Relaxed point defects in W5Re24 (I-43m)

Each is one defect in a periodic cell, named by the atoms that it adds and removes. Nearby atoms may have rearranged, and its site needn't be the most stable one. Unless it was free, the lattice is the bulk crystal's, which may come from another functional.

Cu in place of one W atom (CuRe48W9), relaxed in r2SCAN:
58
Lattice="0 0 -9.5769 0 9.5769 0 9.5769 0 0" pbc="T T T"
W 0.013 0.013 -9.564
Re 6.167 3.443 -9.162
Re 3.443 6.167 -9.162
Re 6.816 0.877 -8.7
Re 8.72 2.701 -8.685
Re 0.877 6.816 -8.7
Re 2.701 8.72 -8.685
Re 4.384 1.348 -8.229
Re 1.348 4.384 -8.229
Re 8.217 5.208 -8.204
Re 5.208 8.217 -8.204
Cu 1.623 1.623 -7.954
W 7.841 7.841 -7.845
Re 3.891 3.891 -7.536
Re 5.638 5.638 -7.508
Re 8.72 0.892 -6.876
Re 0.892 8.72 -6.876
W 6.506 3.075 -6.502
W 3.075 6.506 -6.502
Re 6.167 0.415 -6.134
Re 9.154 3.444 -6.133
Re 0.415 6.167 -6.134
Re 3.444 9.154 -6.133
Re 3.891 2.04 -5.686
Re 2.04 3.891 -5.686
Re 7.51 5.669 -5.651
Re 5.669 7.51 -5.651
Re 1.348 1.348 -5.193
Re 8.233 8.233 -5.197
W 4.78 4.78 -4.797
Re 8.217 1.373 -4.369
Re 1.373 8.217 -4.369
Re 5.638 2.069 -3.938
Re 7.51 3.926 -3.907
Re 2.069 5.638 -3.938
Re 3.926 7.51 -3.907
Re 3.443 0.415 -3.409
Re 0.415 3.443 -3.409
Re 9.165 6.147 -3.43
Re 6.147 9.165 -3.43
W 3.075 3.075 -3.071
W 6.52 6.52 -3.056
Re 0.877 0.877 -2.761
Re 8.716 8.716 -2.72
Re 5.669 3.926 -2.067
Re 3.926 5.669 -2.067
W 7.841 1.732 -1.736
W 1.732 7.841 -1.736
Re 5.208 1.373 -1.36
Re 1.373 5.208 -1.36
Re 8.233 4.379 -1.344
Re 4.379 8.233 -1.344
Re 2.701 0.892 -0.857
Re 0.892 2.701 -0.857
Re 8.716 6.857 -0.861
Re 6.857 8.716 -0.861
Re 3.444 3.444 -0.423
Re 6.147 6.147 -0.411

Cu in place of one Re atom (CuRe47W10), relaxed in r2SCAN:
58
Lattice="0 0 -9.5769 0 9.5769 0 9.5769 0 0" pbc="T T T"
Re 6.142 3.436 -9.162
Re 3.438 6.141 -9.162
Re 6.874 0.882 -8.721
Re 8.715 2.734 -8.721
Re 0.884 6.872 -8.721
Re 2.736 8.714 -8.721
Re 4.385 1.366 -8.233
Re 1.368 4.383 -8.233
Re 8.232 5.209 -8.223
Re 5.212 8.23 -8.223
W 1.76 1.758 -7.771
W 7.859 7.857 -7.836
Re 3.915 3.913 -7.495
Re 5.66 5.658 -7.509
Re 8.729 0.879 -6.856
Re 0.882 8.727 -6.856
W 6.509 3.062 -6.509
W 3.064 6.507 -6.508
Re 6.165 0.42 -6.157
Re 9.159 3.448 -6.165
Re 0.422 6.163 -6.157
Re 3.45 9.157 -6.165
Re 7.519 5.659 -5.659
Re 5.661 7.517 -5.66
Re 3.921 2.052 -5.643
Re 2.054 3.919 -5.643
Re 1.37 1.368 -5.187
Re 8.229 8.227 -5.188
W 4.783 4.781 -4.784
Re 8.242 1.342 -4.37
Re 1.344 8.24 -4.37
Re 5.664 2.047 -3.908
Re 7.505 3.905 -3.922
Re 2.049 5.662 -3.909
Re 3.907 7.503 -3.922
Re 3.413 0.379 -3.391
Re 0.381 3.412 -3.391
Re 9.162 6.144 -3.421
Re 6.145 9.16 -3.421
W 3.024 3.022 -3.066
W 6.5 6.498 -3.078
Cu 0.887 0.885 -2.715
Re 8.722 8.721 -2.71
Re 5.647 3.901 -2.066
Re 3.903 5.646 -2.067
W 7.929 1.701 -1.737
W 1.703 7.927 -1.736
Re 8.184 4.393 -1.352
Re 4.395 8.182 -1.352
Re 5.216 1.351 -1.342
Re 1.354 5.215 -1.343
Re 2.713 0.895 -0.895
Re 0.897 2.711 -0.895
Re 8.706 6.861 -0.87
Re 6.863 8.703 -0.87
Re 3.445 3.443 -0.412
Re 6.147 6.145 -0.405
W 0.046 0.044 -0.047
